Relaxed structures from a DFT study of atomic N adsorbed on Ru(10-11)

They can include metastable forms and reference structures, such as a clean host or a free molecule. Learned potentials proposed many of the starting structures, and made any amorphous part.

A slab (NRu56), relaxed in rev-vdW-DF2 with the first 28 atoms held:
57
Lattice="9.7555 0 0 -4.8777 9.4871 0 0 0 20" pbc="T T F"
Ru 3.493 0 6
Ru 8.371 1.355 6
Ru 3.493 2.711 6
Ru -1.385 4.066 6
Ru 3.493 5.421 6
Ru -1.385 6.777 6
Ru 3.493 8.132 6
Ru 0.866 0 6.343
Ru 5.743 1.355 6.343
Ru 0.866 2.711 6.343
Ru 5.744 4.066 6.343
Ru 0.866 5.421 6.343
Ru 5.744 6.777 6.343
Ru 0.866 8.132 6.343
Ru 7.241 0 8.058
Ru 2.363 1.355 8.058
Ru 7.241 2.711 8.058
Ru 2.363 4.066 8.058
Ru -2.515 5.421 8.058
Ru 2.363 6.777 8.058
Ru -2.515 8.132 8.058
Ru 4.614 0 8.401
Ru -0.264 1.355 8.401
Ru 4.614 2.711 8.401
Ru -0.264 4.066 8.401
Ru 4.614 5.421 8.401
Ru -0.264 6.777 8.401
Ru 4.614 8.132 8.401
Ru 1.227 0.005 10.148
Ru 6.12 1.36 10.148
Ru 1.225 2.717 10.145
Ru 6.095 4.066 10.152
Ru 1.209 5.428 10.158
Ru 6.09 6.784 10.157
Ru 1.221 8.145 10.15
Ru 3.469 1.36 10.429
Ru -1.397 2.724 10.482
Ru 3.466 4.073 10.491
Ru -1.412 5.433 10.49
Ru 3.466 6.776 10.491
Ru -1.409 8.131 10.487
Ru 3.481 9.485 10.483
Ru 0.116 1.357 12.131
Ru 0.124 4.061 12.148
Ru 5.004 5.433 12.144
Ru 0.131 6.78 12.144
Ru 5.005 8.147 12.145
Ru 5.023 0.027 12.197
Ru 5.016 2.697 12.201
Ru 7.276 1.366 12.433
Ru 7.209 4.076 12.432
Ru 2.33 5.422 12.424
Ru -2.545 6.783 12.426
Ru 2.335 8.138 12.432
Ru 2.375 2.728 12.468
Ru -2.496 9.477 12.475
N 3.704 1.355 13.133

A slab (NRu56), relaxed in rev-vdW-DF2 with the first 28 atoms held:
57
Lattice="9.7555 0 0 -4.8777 9.4871 0 0 0 20" pbc="T T F"
Ru 3.493 0 6
Ru 8.371 1.355 6
Ru 3.493 2.711 6
Ru -1.385 4.066 6
Ru 3.493 5.421 6
Ru -1.385 6.777 6
Ru 3.493 8.132 6
Ru 0.866 0 6.343
Ru 5.743 1.355 6.343
Ru 0.866 2.711 6.343
Ru 5.744 4.066 6.343
Ru 0.866 5.421 6.343
Ru 5.744 6.777 6.343
Ru 0.866 8.132 6.343
Ru 7.241 0 8.058
Ru 2.363 1.355 8.058
Ru 7.241 2.711 8.058
Ru 2.363 4.066 8.058
Ru -2.515 5.421 8.058
Ru 2.363 6.777 8.058
Ru -2.515 8.132 8.058
Ru 4.614 0 8.401
Ru -0.264 1.355 8.401
Ru 4.614 2.711 8.401
Ru -0.264 4.066 8.401
Ru 4.614 5.421 8.401
Ru -0.264 6.777 8.401
Ru 4.614 8.132 8.401
Ru 1.224 0 10.149
Ru 6.106 1.361 10.15
Ru 6.104 6.781 10.148
Ru 1.229 2.718 10.154
Ru 6.103 4.083 10.15
Ru 1.236 5.417 10.159
Ru 1.233 8.15 10.162
Ru 8.362 0.02 10.456
Ru 3.472 1.364 10.486
Ru 8.348 2.713 10.488
Ru 3.488 4.051 10.457
Ru -1.383 5.424 10.485
Ru 3.473 6.781 10.467
Ru -1.388 8.138 10.486
Ru 4.986 0.058 12.144
Ru 0.14 1.347 12.135
Ru 5.021 2.732 12.139
Ru 0.115 4.019 12.141
Ru 4.986 5.426 12.135
Ru 4.998 8.14 12.138
Ru 0.11 6.785 12.214
Ru 7.222 1.358 12.425
Ru 2.349 2.714 12.432
Ru 7.229 4.089 12.424
Ru -2.535 6.78 12.409
Ru -2.531 9.477 12.424
Ru 2.352 5.38 12.533
Ru 2.359 8.185 12.536
N 1.536 6.787 13.56
